Relaxed structures: P4/nmm LaOBr(001) on R3m GeTe(11-20)

3 cells of LaOBr(001) on 2 of GeTe(11-20), with [100] along [1-10-1]; the film is strained by +4.9% and −4.0% in the plane and −0.2% along its normal. The learned potential PET-MAD placed the film on the substrate, for up to three pairs of terminations. DFT then relaxed up to 6 Å on each side of the interface, with the rest of the substrate held and the rest of the film rigid, and the same atoms of each slab alone.

The interface (18 Br, 22 Ge, 18 La, 18 O and 22 Te atoms), relaxed in r2SCAN+rVV10:
98
Lattice="4.3195 0 0 0.562 12.0039 0 0 0 57.6" pbc="T T F"
Te 4.105 2.761 6.866
Te 4.386 8.762 6.866
Ge 4.02 0.068 7.136
Ge 4.301 6.07 7.136
Ge 2.08 2.937 8.747
Ge 2.361 8.939 8.747
Te 2.084 5.783 8.94
Te 2.365 11.785 8.94
Te 4.142 2.795 11.133
Te 4.423 8.796 11.133
Ge 4.233 0.078 11.212
Ge 4.514 6.08 11.212
Ge 2.281 2.988 13.197
Te 2.133 5.795 13.197
Ge 2.562 8.99 13.197
Te 2.414 11.797 13.197
Te 4.152 2.794 15.285
Ge 4.582 5.989 15.285
Te 4.433 8.796 15.285
Ge 4.863 11.991 15.285
Ge 2.281 2.988 17.373
Te 2.133 5.795 17.373
Ge 2.562 8.99 17.373
Te 2.414 11.797 17.373
Te 4.152 2.794 19.462
Ge 4.582 5.989 19.462
Te 4.433 8.796 19.462
Ge 4.863 11.991 19.462
Ge 2.281 2.988 21.55
Te 2.133 5.795 21.55
Ge 2.562 8.99 21.55
Te 2.414 11.797 21.55
Ge 4.227 0.077 23.545
Ge 4.484 6.078 23.52
Te 4.13 2.784 23.624
Te 4.396 8.788 23.637
Te 2.077 5.79 25.721
Ge 2.062 2.96 25.883
Ge 2.338 8.92 25.928
Te 2.325 11.79 25.905
Ge 4.297 6.048 27.54
Ge 3.991 0.16 27.725
Te 4.078 2.841 27.76
Te 4.372 8.695 27.786
Br 2.005 5.755 30.333
Br 1.82 1.639 30.517
Br 2.194 9.852 30.536
La 4.076 3.735 31.966
La 4.263 7.771 31.973
La 4.451 11.749 32.066
O 1.918 3.76 33.137
O 4.169 5.749 33.147
O 2.102 7.74 33.148
O 3.987 1.775 33.219
O 4.353 9.728 33.229
O 2.292 11.754 33.258
La 2.01 5.75 34.348
La 1.824 1.768 34.401
La 2.197 9.735 34.407
Br 4.077 3.75 35.868
Br 4.264 7.752 35.868
Br 4.452 11.753 35.868
Br 1.823 1.75 37.884
Br 2.011 5.751 37.884
Br 2.198 9.753 37.884
La 4.077 3.75 39.375
La 4.264 7.751 39.375
La 4.451 11.753 39.375
O 3.983 1.749 40.572
O 1.917 3.75 40.564
O 4.17 5.751 40.572
O 2.104 7.751 40.564
O 4.357 9.752 40.572
O 2.291 11.752 40.564
La 1.823 1.749 41.761
La 2.011 5.751 41.761
La 2.198 9.752 41.761
Br 4.077 3.75 43.252
Br 4.264 7.752 43.252
Br 4.452 11.753 43.252
Br 1.823 1.75 45.268
Br 2.011 5.751 45.268
Br 2.198 9.753 45.268
La 4.078 3.752 46.752
La 4.265 7.753 46.752
La 4.452 11.754 46.752
O 1.926 3.751 47.946
O 2.113 7.752 47.946
O 2.301 11.754 47.946
O 3.988 1.749 47.959
O 4.176 5.75 47.959
O 4.363 9.752 47.959
La 1.828 1.749 49.147
La 2.015 5.751 49.147
La 2.203 9.752 49.147
Br 4.079 3.754 50.73
Br 4.266 7.755 50.73
Br 4.454 11.757 50.73

The strained slab of P4/nmm LaOBr(001) alone (18 Br, 18 La and 18 O atoms), relaxed in r2SCAN+rVV10:
54
Lattice="4.3195 0 0 0.562 12.0039 0 0 0 33.6" pbc="T T F"
Br 1.832 1.751 6.646
Br 2.019 5.752 6.647
Br 2.206 9.753 6.646
La 4.083 3.75 8.228
La 4.269 7.752 8.228
La 4.459 11.753 8.228
O 3.992 1.75 9.426
O 1.926 3.751 9.411
O 4.179 5.751 9.427
O 2.114 7.752 9.411
O 4.366 9.752 9.426
O 2.3 11.753 9.41
La 1.831 1.751 10.611
La 2.019 5.752 10.611
La 2.206 9.753 10.611
Br 4.085 3.75 12.102
Br 4.272 7.752 12.102
Br 4.459 11.753 12.102
Br 1.831 1.75 14.118
Br 2.018 5.751 14.118
Br 2.206 9.753 14.118
La 4.085 3.75 15.608
La 4.272 7.751 15.608
La 4.459 11.753 15.608
O 3.99 1.749 16.805
O 1.925 3.75 16.797
O 4.178 5.751 16.805
O 2.112 7.751 16.797
O 4.365 9.752 16.805
O 2.299 11.752 16.797
La 1.831 1.749 17.994
La 2.018 5.751 17.994
La 2.206 9.752 17.994
Br 4.085 3.75 19.485
Br 4.272 7.752 19.485
Br 4.459 11.753 19.485
Br 1.831 1.75 21.501
Br 2.018 5.751 21.501
Br 2.206 9.753 21.501
La 4.085 3.752 22.985
La 4.273 7.753 22.985
La 4.46 11.754 22.985
O 3.996 1.749 24.193
O 1.934 3.751 24.18
O 4.183 5.751 24.193
O 2.121 7.752 24.18
O 4.371 9.752 24.193
O 2.308 11.754 24.18
La 1.836 1.75 25.38
La 2.023 5.751 25.38
La 2.21 9.752 25.38
Br 4.087 3.754 26.963
Br 4.274 7.756 26.963
Br 4.462 11.757 26.963
